Relaxed structures from a DFT study of interstitial C in SiGe (F-43m)

They can include metastable forms and reference structures, such as a clean host or a free molecule. Learned potentials proposed many of the starting structures, and made any amorphous part.

A periodic cell (CGe128Si128, charge +1, net moment 1 μB), relaxed in DD-r2SCAN (7.7% exact exchange):
257
Lattice="-11.077 11.077 11.077 11.077 -11.077 11.077 11.077 11.077 -11.077" pbc="T T T"
Si 9.716 9.688 -9.688
Ge 8.335 8.303 -8.303
Ge 13.849 8.283 -8.283
Si 9.707 6.915 -6.915
Si 15.224 6.885 -6.885
Si 6.974 9.686 -6.894
Ge 8.31 5.538 -5.538
Ge 13.852 5.479 -5.479
Ge 11.089 8.295 -5.526
Ge 8.342 11.081 -5.52
Ge 5.545 13.844 -5.545
Si 6.92 6.925 -4.163
Si 6.928 12.457 -4.157
Si 9.688 4.149 -4.148
Si 15.227 4.066 -4.065
Si 12.466 6.904 -4.137
Si 9.712 9.686 -4.14
Ge 8.27 2.783 -2.782
Ge 11.082 5.515 -2.757
Ge 16.618 5.523 -2.758
Ge 5.526 5.553 -2.781
Ge 8.31 8.304 -2.773
Ge 13.844 8.299 -2.759
Ge 5.542 11.074 -2.773
Ge 2.772 13.835 -2.773
Ge 8.305 13.844 -2.769
Ge 5.525 16.605 -2.773
Ge 13.875 2.613 -2.613
Si 4.144 1.395 -1.395
Si 9.627 1.39 -1.389
Si 12.468 4.123 -1.361
Si 1.392 4.165 -1.393
Si 6.896 4.166 -1.388
Si 4.148 6.935 -1.389
Si 9.691 6.915 -1.383
Si 15.234 6.915 -1.381
Si 6.926 9.691 -1.386
Si 12.462 9.688 -1.378
Si 4.152 12.45 -1.387
Si 1.393 15.218 -1.385
Si 6.898 15.209 -1.389
Si 4.145 17.991 -1.387
Si 15.48 1.246 -1.246
Ge 2.77 0 0.001
Ge 8.261 0 0.001
Ge 13.083 0 0.001
C 14.949 0 0.001
Ge 19.42 0 0.001
Ge 0.018 2.776 -0.003
Ge 5.521 2.777 -0.002
Ge 10.953 2.844 -0.018
Ge 16.721 2.819 0.04
Ge 2.769 5.549 -0.002
Ge 13.845 5.533 0.004
Ge 8.263 5.57 -0.006
Ge 0.008 8.318 0.001
Ge 5.526 8.323 -0.002
Ge 11.072 8.305 0
Ge 2.766 11.077 0.001
Ge 8.307 11.077 0.001
Ge 0.008 13.836 0
Ge 5.526 13.831 0.004
Ge 2.769 16.605 0.003
Ge 0.018 19.378 0.004
Si 15.48 -1.247 1.247
Si 4.144 -1.396 1.396
Si 9.627 -1.39 1.391
Si 1.392 1.387 1.387
Si 6.893 1.39 1.391
Si 18.082 1.41 1.411
Si 15.24 4.15 1.373
Si -1.352 4.169 1.385
Si 4.145 4.163 1.388
Si 9.617 4.205 1.405
Si 1.393 6.936 1.386
Si 6.898 6.945 1.39
Si 12.457 6.92 1.383
Si -1.386 9.693 1.385
Si 4.152 9.703 1.388
Si 9.691 9.692 1.384
Si 1.385 12.455 1.389
Si 6.926 12.463 1.387
Si -1.365 15.217 1.391
Si 4.148 15.219 1.39
Si 1.392 17.988 1.395
Si 12.212 1.524 1.525
Ge 13.876 -2.614 2.614
Ge 8.27 -2.783 2.783
Ge 0.018 -0.004 2.776
Ge 5.521 -0.003 2.778
Ge 10.953 -0.018 2.845
Ge 16.721 0.039 2.819
Ge -2.709 2.79 2.791
Ge 2.769 2.774 2.775
Ge 8.267 2.779 2.78
Ge 13.86 2.764 2.765
Ge 5.525 5.549 2.774
Ge 11.069 5.541 2.768
Ge 0.017 5.552 2.774
Ge 2.772 8.318 2.774
Ge 8.305 8.31 2.77
Ge -0.005 11.078 2.773
Ge 5.542 11.08 2.775
Ge 2.767 13.836 2.778
Ge -2.767 13.85 2.773
Ge 0.012 16.603 2.782
Ge 5.526 16.601 2.782
Si 9.688 -4.149 4.15
Si 15.227 -4.066 4.067
Si 12.468 -1.362 4.124
Si 12.454 4.148 4.148
Si 15.227 6.915 4.144
Si 1.392 -1.394 4.166
Si 6.896 -1.389 4.167
Si -1.352 1.384 4.169
Si 4.145 1.387 4.164
Si 9.617 1.404 4.205
Si 15.24 1.372 4.151
Si -4.142 4.15 4.151
Si 1.39 4.161 4.162
Si 6.9 4.165 4.166
Si -1.387 6.921 4.152
Si 4.15 6.934 4.163
Si 9.69 6.926 4.156
Si 1.38 9.695 4.158
Si 6.928 9.697 4.158
Si -1.386 12.46 4.163
Si 4.157 12.458 4.163
Si 1.389 15.214 4.174
Si 6.92 15.228 4.164
Ge 8.31 -5.539 5.539
Ge 13.852 -5.48 5.48
Ge 11.082 -2.758 5.516
Ge 16.618 -2.759 5.524
Ge 2.769 -0.003 5.549
Ge 13.845 0.003 5.533
Ge 5.525 2.773 5.55
Ge 11.069 2.767 5.542
Ge -2.77 5.539 5.54
Ge 2.769 5.547 5.548
Ge 8.307 5.538 5.538
Ge 13.846 5.53 5.53
Ge -0.008 8.309 5.537
Ge 5.545 8.309 5.546
Ge 11.094 8.304 5.526
Ge -2.814 11.084 5.508
Ge 2.768 11.074 5.545
Ge 8.342 11.073 5.521
Ge 5.526 -2.782 5.553
Ge 8.263 -0.007 5.571
Ge 0.017 2.773 5.552
Ge 0.005 13.835 5.562
Ge 5.541 13.835 5.555
Si 9.707 -6.916 6.916
Si 15.224 -6.886 6.886
Si 6.92 -4.164 6.926
Si 12.466 -4.138 6.904
Si 4.148 -1.39 6.935
Si 9.691 -1.384 6.915
Si 15.234 -1.382 6.915
Si 1.393 1.385 6.937
Si 6.898 1.389 6.946
Si 12.457 1.382 6.921
Si 15.227 4.143 6.915
Si -1.387 4.151 6.922
Si 4.15 4.162 6.934
Si 9.69 4.155 6.927
Si -4.177 6.912 6.912
Si 1.377 6.929 6.93
Si 6.935 6.927 6.927
Si 12.467 6.916 6.916
Si -1.46 9.673 6.873
Si 4.163 9.705 6.928
Si 9.725 9.692 6.909
Si -4.181 12.466 6.911
Si 6.975 12.468 6.895
Si 1.391 12.439 6.954
Ge -0.124 11.095 8.233
Ge 8.335 -8.304 8.304
Ge 13.849 -8.284 8.284
Ge 11.089 -5.527 8.296
Ge 8.31 -2.774 8.305
Ge 13.844 -2.76 8.3
Ge 0.008 0 8.319
Ge 5.526 -0.003 8.324
Ge 11.072 -0.001 8.305
Ge 2.772 2.774 8.319
Ge 8.305 2.769 8.311
Ge -0.008 5.536 8.31
Ge 5.545 5.546 8.31
Ge 11.094 5.525 8.305
Ge -2.81 8.298 8.299
Ge 2.783 8.313 8.314
Ge 8.368 8.287 8.287
Ge 13.846 8.302 8.303
Ge 5.644 11.037 8.259
Ge -5.556 11.079 8.3
Si 1.135 9.553 9.553
Si 9.716 -9.689 9.689
Si 6.974 -6.895 9.687
Si 9.712 -4.14 9.687
Si 6.926 -1.387 9.692
Si 12.462 -1.379 9.689
Si -1.386 1.384 9.694
Si 4.152 1.387 9.704
Si 9.691 1.384 9.693
Si 1.38 4.157 9.696
Si 6.928 4.158 9.698
Si -1.46 6.872 9.673
Si 4.163 6.927 9.705
Si 9.725 6.908 9.693
Si -9.685 9.69 9.691
Si -4.184 9.687 9.687
Si 7.005 9.667 9.667
Ge 5.644 8.258 11.038
Ge 8.342 -5.521 11.082
Ge 5.542 -2.774 11.075
Ge 2.766 0 11.078
Ge 8.307 0 11.078
Ge -0.005 2.772 11.078
Ge 5.542 2.774 11.08
Ge -2.814 5.507 11.085
Ge 2.768 5.544 11.075
Ge 8.342 5.52 11.074
Ge -0.124 8.232 11.096
Ge -5.556 8.3 11.08
Si 1.391 6.954 12.439
Si 6.928 -4.158 12.458
Si 4.152 -1.388 12.451
Si 1.385 1.388 12.456
Si 6.926 1.386 12.464
Si -1.386 4.162 12.461
Si 4.157 4.162 12.459
Si -4.181 6.911 12.467
Si 6.974 6.895 12.468
Ge 5.545 -5.546 13.845
Ge 2.772 -2.774 13.836
Ge 8.305 -2.77 13.845
Ge 0.008 -0.001 13.836
Ge 5.526 0.003 13.832
Ge 2.767 2.778 13.837
Ge 0.005 5.562 13.836
Ge 5.541 5.554 13.836
Ge -2.767 2.773 13.851
Si 1.393 -1.386 15.219
Si 6.898 -1.39 15.209
Si -1.365 1.39 15.218
Si 4.148 1.39 15.22
Si 1.389 4.173 15.215
Si 6.92 4.163 15.229
Ge 5.525 -2.774 16.605
Ge 2.769 0.003 16.606
Ge 0.012 2.781 16.604
Ge 5.526 2.781 16.602
Si 4.145 -1.387 17.992
Si 1.392 1.394 17.989
Ge 0.018 0.004 19.379

A periodic cell (CGe128Si128), relaxed in DD-r2SCAN (7.7% exact exchange):
257
Lattice="-11.077 11.077 11.077 11.077 -11.077 11.077 11.077 11.077 -11.077" pbc="T T T"
Si 9.709 9.691 -9.691
Ge 8.338 8.301 -8.3
Ge 13.848 8.282 -8.281
Si 9.71 6.915 -6.914
Si 15.222 6.882 -6.881
Si 6.988 9.691 -6.889
Si 12.468 9.683 -6.911
Ge 8.31 5.538 -5.538
Ge 13.857 5.471 -5.471
Ge 11.092 8.292 -5.523
Ge 8.352 11.077 -5.514
Si 6.919 6.926 -4.164
Si 6.929 12.456 -4.162
Si 9.687 4.148 -4.148
Si 15.229 4.054 -4.054
Si 12.468 6.899 -4.134
Si 9.719 9.686 -4.133
Ge 8.267 2.782 -2.782
Ge 11.084 5.51 -2.754
Ge 16.624 5.518 -2.755
Ge 5.525 5.554 -2.781
Ge 8.311 8.303 -2.773
Ge 13.846 8.295 -2.756
Ge 5.543 11.074 -2.777
Ge 8.304 13.843 -2.771
Ge 5.523 16.603 -2.775
Ge 13.89 2.595 -2.595
Si 4.143 1.396 -1.396
Si 9.624 1.391 -1.391
Si 12.468 4.113 -1.362
Si 6.894 4.167 -1.389
Si 4.146 6.936 -1.39
Si 9.69 6.913 -1.383
Si 15.234 6.908 -1.379
Si 1.388 9.701 -1.389
Si 6.925 9.691 -1.388
Si 4.152 12.45 -1.389
Si 1.392 15.217 -1.387
Si 6.895 15.206 -1.389
Si 4.144 17.989 -1.387
Si 15.476 1.212 -1.212
Ge 2.769 0 0.001
Ge 8.261 0 0.001
Ge 13.122 0 0.001
C 14.955 -0.001 0
Ge 19.404 0 0.001
Ge 0.015 2.774 -0.004
Ge 5.52 2.778 -0.001
Ge 10.945 2.845 -0.015
Ge 16.714 2.819 0.01
Ge 2.768 5.55 -0.002
Ge 13.844 5.524 0.005
Ge 8.259 5.573 -0.004
Ge 0.013 8.323 0
Ge 5.524 8.324 -0.002
Ge 11.071 8.302 0.001
Ge 2.769 11.077 0.001
Ge 8.306 11.077 0.001
Ge 0.013 13.831 0.001
Ge 5.524 13.829 0.003
Ge 2.768 16.604 0.003
Ge 0.015 19.379 0.005
Si 15.476 -1.213 1.213
Si 4.143 -1.397 1.397
Si 9.624 -1.392 1.392
Si 1.39 1.387 1.388
Si 6.892 1.39 1.391
Si 18.058 1.408 1.409
Si 15.243 4.135 1.365
Si -1.354 4.167 1.387
Si 4.144 4.164 1.389
Si 9.614 4.207 1.401
Si 1.392 6.937 1.388
Si 6.895 6.948 1.39
Si 12.457 6.915 1.381
Si -1.386 9.693 1.386
Si 4.152 9.703 1.39
Si 9.691 9.692 1.385
Si 1.388 12.452 1.391
Si 6.925 12.462 1.389
Si -1.358 15.211 1.391
Si 4.147 15.217 1.391
Si 1.391 17.988 1.395
Si 12.194 1.508 1.509
Ge 13.89 -2.596 2.596
Ge 13.852 2.743 2.744
Ge 8.267 -2.783 2.783
Ge 0.015 -0.005 2.775
Ge 5.52 -0.002 2.778
Ge 10.945 -0.016 2.845
Ge 16.714 0.009 2.82
Ge -2.719 2.781 2.782
Ge 2.767 2.776 2.777
Ge 8.267 2.779 2.78
Ge 11.069 5.537 2.768
Ge 16.617 5.522 2.763
Ge 0.016 5.55 2.774
Ge 5.523 5.551 2.776
Ge 2.771 8.319 2.778
Ge 8.304 8.31 2.772
Ge 13.848 8.3 2.758
Ge -0.006 11.076 2.775
Ge 5.543 11.079 2.778
Ge -2.766 13.85 2.774
Ge 2.769 13.833 2.782
Ge 0.015 16.6 2.785
Ge 5.525 16.6 2.783
Si 9.687 -4.149 4.149
Si 15.229 -4.055 4.055
Si 12.468 -1.363 4.114
Si 15.243 1.364 4.136
Si -4.142 4.146 4.147
Si 12.46 4.135 4.136
Si 15.228 6.91 4.141
Si 6.894 -1.39 4.168
Si -1.354 1.386 4.168
Si 4.144 1.388 4.165
Si 9.614 1.4 4.208
Si 1.391 4.165 4.166
Si 6.899 4.165 4.166
Si -1.386 6.922 4.154
Si 4.151 6.937 4.167
Si 9.691 6.923 4.155
Si 1.38 9.696 4.162
Si 6.929 9.697 4.163
Si -1.387 12.46 4.164
Si 4.157 12.457 4.17
Si 1.391 15.211 4.178
Si 6.919 15.227 4.165
Ge 8.31 -5.539 5.539
Ge 13.857 -5.472 5.472
Ge 11.084 -2.755 5.511
Ge 16.624 -2.756 5.519
Ge 13.844 0.004 5.525
Ge 11.069 2.767 5.538
Ge 16.617 2.762 5.523
Ge -2.772 5.537 5.538
Ge 8.305 5.539 5.54
Ge 13.844 5.523 5.524
Ge -0.008 8.309 5.54
Ge 11.093 8.303 5.527
Ge -2.818 11.082 5.504
Ge 8.352 11.076 5.515
Ge 5.525 -2.782 5.555
Ge 2.768 -0.003 5.55
Ge 8.259 -0.005 5.574
Ge 0.016 2.774 5.551
Ge 5.523 2.775 5.552
Ge 2.767 5.553 5.554
Ge 5.54 8.314 5.555
Ge 2.767 11.073 5.553
Ge 0.007 13.831 5.567
Ge 5.547 13.832 5.559
Si 9.71 -6.915 6.916
Si 15.222 -6.882 6.883
Si 6.919 -4.165 6.927
Si 12.468 -4.135 6.9
Si 4.146 -1.391 6.937
Si 9.69 -1.384 6.914
Si 15.234 -1.38 6.909
Si 1.392 1.387 6.938
Si 6.895 1.39 6.948
Si 12.457 1.38 6.916
Si 15.228 4.14 6.911
Si -1.386 4.153 6.923
Si 4.151 4.166 6.937
Si 9.691 4.154 6.924
Si -4.178 6.911 6.912
Si 1.383 6.941 6.942
Si 6.935 6.93 6.931
Si 12.468 6.911 6.912
Si -1.463 9.676 6.871
Si 4.166 9.712 6.942
Si 9.723 9.69 6.911
Si -4.183 12.466 6.91
Si 6.988 12.462 6.89
Si 1.391 12.44 6.964
Ge -0.132 11.092 8.233
Ge 8.338 -8.301 8.302
Ge 13.848 -8.282 8.283
Ge 11.092 -5.524 8.293
Ge 8.311 -2.774 8.304
Ge 13.846 -2.757 8.296
Ge 0.013 -0.001 8.324
Ge 5.524 -0.003 8.325
Ge 11.071 0 8.303
Ge 2.771 2.777 8.32
Ge 8.304 2.772 8.311
Ge 13.848 2.758 8.301
Ge -0.008 5.539 8.31
Ge 11.093 5.526 8.304
Ge 5.54 5.554 8.315
Ge -2.809 8.297 8.298
Ge 2.775 8.333 8.334
Ge 8.358 8.295 8.296
Ge 13.844 8.301 8.301
Ge -5.557 11.079 8.3
Ge 5.637 11.068 8.258
Si 1.117 9.569 9.569
Si 9.709 -9.692 9.692
Si 6.987 -6.89 9.692
Si 12.468 -6.912 9.684
Si 9.719 -4.134 9.687
Si 1.388 -1.39 9.702
Si 6.925 -1.389 9.692
Si -1.386 1.385 9.694
Si 4.152 1.389 9.704
Si 9.691 1.384 9.693
Si 1.38 4.161 9.697
Si 6.929 4.163 9.698
Si -1.463 6.87 9.677
Si 4.166 6.942 9.713
Si 9.723 6.91 9.691
Si -9.687 9.689 9.69
Si -4.185 9.686 9.687
Si 6.981 9.668 9.669
Ge 8.352 -5.515 11.078
Ge 5.543 -2.778 11.075
Ge 2.769 0 11.078
Ge 8.306 0 11.078
Ge -0.006 2.774 11.077
Ge 5.543 2.778 11.08
Ge -2.818 5.504 11.083
Ge 8.352 5.514 11.077
Ge 2.767 5.552 11.074
Ge -0.132 8.232 11.093
Ge -5.557 8.299 11.08
Ge 5.637 8.258 11.069
Si 1.391 6.964 12.441
Si 6.929 -4.163 12.457
Si 4.152 -1.39 12.451
Si 1.388 1.39 12.453
Si 6.925 1.388 12.463
Si -1.387 4.164 12.461
Si 4.157 4.169 12.458
Si -4.183 6.909 12.467
Si 6.988 6.889 12.463
Ge 8.304 -2.772 13.844
Ge 0.013 0 13.831
Ge 5.524 0.002 13.83
Ge 2.769 2.781 13.834
Ge 0.007 5.566 13.832
Ge 5.547 5.558 13.833
Ge -2.766 2.773 13.851
Si 1.392 -1.388 15.218
Si 6.895 -1.39 15.207
Si -1.358 1.39 15.212
Si 4.146 1.391 15.218
Si 1.391 4.177 15.212
Si 6.919 4.164 15.228
Ge 5.523 -2.776 16.603
Ge 2.768 0.003 16.605
Ge 0.015 2.784 16.601
Ge 5.525 2.782 16.601
Si 4.144 -1.388 17.99
Si 1.391 1.394 17.989
Ge 0.015 0.004 19.38

A periodic cell (CGe128Si128, charge -1, net moment 1 μB), relaxed in DD-r2SCAN (7.7% exact exchange):
257
Lattice="-11.077 11.077 11.077 11.077 -11.077 11.077 11.077 11.077 -11.077" pbc="T T T"
Si 9.708 9.692 -9.692
Ge 8.339 8.3 -8.299
Ge 13.85 8.282 -8.282
Si 9.711 6.914 -6.914
Si 15.221 6.881 -6.881
Si 6.99 9.69 -6.886
Si 12.468 9.683 -6.911
Ge 8.312 5.537 -5.536
Ge 13.86 5.471 -5.47
Ge 11.094 8.292 -5.522
Ge 8.354 11.075 -5.512
Si 6.919 6.928 -4.164
Si 6.928 12.456 -4.165
Si 9.688 4.147 -4.146
Si 15.226 4.052 -4.051
Si 12.468 6.897 -4.133
Si 9.721 9.687 -4.131
Ge 8.274 2.777 -2.776
Ge 11.087 5.506 -2.751
Ge 16.626 5.518 -2.758
Ge 5.527 5.552 -2.782
Ge 8.313 8.302 -2.771
Ge 13.847 8.293 -2.756
Ge 5.542 11.073 -2.78
Ge 8.302 13.843 -2.773
Ge 5.522 16.601 -2.778
Ge 13.9 2.591 -2.591
Si 4.144 1.395 -1.394
Si 9.64 1.39 -1.39
Si 12.47 4.104 -1.363
Si 6.897 4.166 -1.39
Si 4.147 6.937 -1.393
Si 9.69 6.91 -1.382
Si 15.236 6.905 -1.38
Si 6.925 9.692 -1.389
Si 12.466 9.686 -1.375
Si 4.148 12.447 -1.392
Si 1.393 15.216 -1.389
Si 6.888 15.199 -1.39
Si 4.146 17.99 -1.388
Si 15.452 1.211 -1.211
Ge 2.77 -0.001 0.001
Ge 8.271 0 0.001
C 14.963 0.002 -0.002
Ge 19.403 0 0
Ge 0.015 2.776 -0.006
Ge 5.522 2.777 -0.001
Ge 10.958 2.841 -0.002
Ge 16.712 2.811 0
Ge 13.846 5.519 0.002
Ge 2.769 5.551 -0.003
Ge 8.254 5.575 -0.001
Ge 0.013 8.324 -0.001
Ge 5.521 8.328 -0.002
Ge 11.072 8.3 0.001
Ge 2.766 11.076 0
Ge 8.307 11.077 0
Ge 0.014 13.83 0
Ge 5.519 13.824 0.002
Ge 2.769 16.604 0.003
Ge 0.014 19.38 0.005
Ge 13.111 -0.163 0.163
Si 15.491 -1.201 1.201
Si 4.144 -1.396 1.397
Si 9.646 -1.387 1.388
Si 1.39 1.388 1.387
Si 6.897 1.39 1.389
Si 18.058 1.412 1.408
Si 15.244 4.125 1.362
Si -1.353 4.169 1.387
Si 4.145 4.165 1.388
Si 9.611 4.205 1.394
Si 1.394 6.939 1.388
Si 12.458 6.91 1.379
Si 6.891 6.951 1.39
Si -1.386 9.694 1.386
Si 4.151 9.707 1.391
Si 9.691 9.691 1.384
Si 1.389 12.452 1.392
Si 6.926 12.464 1.388
Si -1.356 15.209 1.391
Si 4.147 15.217 1.392
Si 1.391 17.988 1.394
Si 12.199 1.491 1.489
Ge 13.902 -2.568 2.568
Ge 13.843 2.733 2.732
Ge 8.277 -2.774 2.774
Ge 0.014 -0.005 2.774
Ge 5.522 -0.001 2.777
Ge 10.942 0.018 2.848
Ge 16.725 0.006 2.818
Ge -2.718 2.782 2.779
Ge 2.767 2.777 2.777
Ge 8.266 2.783 2.781
Ge 11.066 5.532 2.764
Ge 16.614 5.518 2.759
Ge 0.016 5.553 2.774
Ge 5.52 5.555 2.778
Ge 2.771 8.322 2.78
Ge 8.303 8.311 2.773
Ge 13.848 8.298 2.755
Ge -0.005 11.076 2.778
Ge 5.544 11.081 2.779
Ge -2.764 13.849 2.776
Ge 2.77 13.834 2.784
Ge 0.017 16.599 2.786
Ge 5.526 16.602 2.782
Si 9.691 -4.144 4.144
Si 15.219 -4.05 4.051
Si 12.468 -1.351 4.09
Si 15.244 1.363 4.125
Si -4.143 4.147 4.146
Si 12.459 4.128 4.129
Si 15.226 6.907 4.138
Si 6.897 -1.39 4.166
Si -1.355 1.386 4.167
Si 4.145 1.388 4.164
Si 9.596 1.399 4.217
Si 1.391 4.167 4.167
Si 6.898 4.167 4.164
Si -1.385 6.925 4.155
Si 4.149 6.939 4.17
Si 9.692 6.922 4.153
Si 1.381 9.698 4.167
Si 6.928 9.697 4.165
Si -1.386 12.459 4.168
Si 4.159 12.457 4.172
Si 1.391 15.211 4.18
Si 6.921 15.228 4.165
Ge 8.314 -5.534 5.535
Ge 13.863 -5.473 5.473
Ge 16.623 -2.762 5.517
Ge 11.093 -2.745 5.499
Ge 13.844 0.002 5.517
Ge 11.063 2.766 5.535
Ge 16.615 2.759 5.517
Ge -2.773 5.537 5.536
Ge 8.304 5.541 5.54
Ge 13.839 5.519 5.519
Ge -0.011 8.313 5.545
Ge 11.093 8.303 5.524
Ge -2.823 11.078 5.503
Ge 8.353 11.079 5.514
Ge 5.526 -2.782 5.552
Ge 2.769 -0.002 5.55
Ge 8.248 -0.003 5.582
Ge 0.015 2.773 5.55
Ge 5.522 2.778 5.553
Ge 2.762 5.558 5.558
Ge 5.537 8.318 5.559
Ge 2.769 11.075 5.559
Ge 0.01 13.828 5.571
Ge 5.549 13.836 5.559
Si 9.71 -6.913 6.914
Si 15.221 -6.884 6.884
Si 6.921 -4.164 6.926
Si 12.468 -4.132 6.893
Si 4.147 -1.392 6.937
Si 9.693 -1.383 6.908
Si 15.235 -1.38 6.902
Si 1.393 1.389 6.938
Si 12.458 1.38 6.909
Si 15.227 4.139 6.907
Si -1.386 4.154 6.922
Si 4.15 4.17 6.938
Si 9.691 4.155 6.924
Si -4.179 6.913 6.91
Si 1.382 6.948 6.95
Si 6.935 6.931 6.93
Si 12.468 6.91 6.91
Si -1.466 9.684 6.873
Si 9.724 9.691 6.908
Si -4.18 12.467 6.911
Si 6.987 12.461 6.891
Si 6.887 1.39 6.955
Si 4.168 9.715 6.952
Si 1.393 12.44 6.973
Ge -0.119 11.079 8.236
Ge 8.339 -8.299 8.299
Ge 13.85 -8.284 8.284
Ge 11.094 -5.52 8.289
Ge 8.314 -2.771 8.301
Ge 13.847 -2.756 8.292
Ge 0.014 0 8.325
Ge 5.519 -0.002 8.331
Ge 11.072 0.001 8.299
Ge 2.77 2.78 8.321
Ge 8.302 2.773 8.311
Ge 13.847 2.756 8.297
Ge -0.014 5.542 8.312
Ge 11.092 5.527 8.304
Ge 5.538 5.56 8.318
Ge -2.811 8.296 8.295
Ge 2.766 8.346 8.345
Ge 8.359 8.298 8.295
Ge 13.844 8.301 8.3
Ge -5.555 11.078 8.3
Ge 5.635 11.077 8.266
Si 1.122 9.588 9.586
Si 9.708 -9.691 9.691
Si 6.987 -6.89 9.694
Si 12.468 -6.91 9.681
Si 9.719 -4.133 9.686
Si 6.926 -1.388 9.691
Si 12.465 -1.376 9.685
Si -1.386 1.387 9.693
Si 4.148 1.392 9.708
Si 9.691 1.384 9.69
Si 1.381 4.168 9.698
Si 6.928 4.165 9.698
Si -1.48 6.86 9.679
Si 9.722 6.91 9.691
Si 4.168 6.952 9.714
Si -9.687 9.69 9.689
Si -4.18 9.688 9.688
Si 6.981 9.669 9.665
Ge 8.353 -5.514 11.076
Ge 5.544 -2.779 11.073
Ge 2.766 0 11.079
Ge 8.307 0.001 11.077
Ge -0.005 2.778 11.076
Ge 5.542 2.781 11.081
Ge -2.829 5.495 11.08
Ge 8.354 5.512 11.079
Ge 2.767 5.56 11.075
Ge -0.135 8.229 11.06
Ge -5.555 8.3 11.078
Ge 5.648 8.259 11.071
Si 4.151 -1.391 12.448
Si 1.391 6.987 12.428
Si 6.928 -4.165 12.457
Si 1.388 1.393 12.453
Si 6.925 1.389 12.462
Si -1.384 4.17 12.461
Si 4.158 4.175 12.457
Si -4.18 6.911 12.468
Si 6.99 6.886 12.464
Ge 8.303 -2.772 13.843
Ge 0.013 0.001 13.831
Ge 5.522 0.003 13.826
Ge -2.763 2.777 13.849
Ge 2.77 2.786 13.834
Ge 0.016 5.579 13.823
Ge 5.546 5.561 13.839
Si 1.394 -1.388 15.215
Si 6.891 -1.389 15.203
Si -1.358 1.391 15.211
Si 4.147 1.393 15.217
Si 1.391 4.184 15.21
Si 6.919 4.165 15.226
Ge 5.52 -2.778 16.599
Ge 2.769 0.004 16.603
Ge 0.017 2.788 16.597
Ge 5.527 2.782 16.602
Si 4.145 -1.388 17.989
Si 1.391 1.396 17.987
Ge 0.015 0.006 19.378
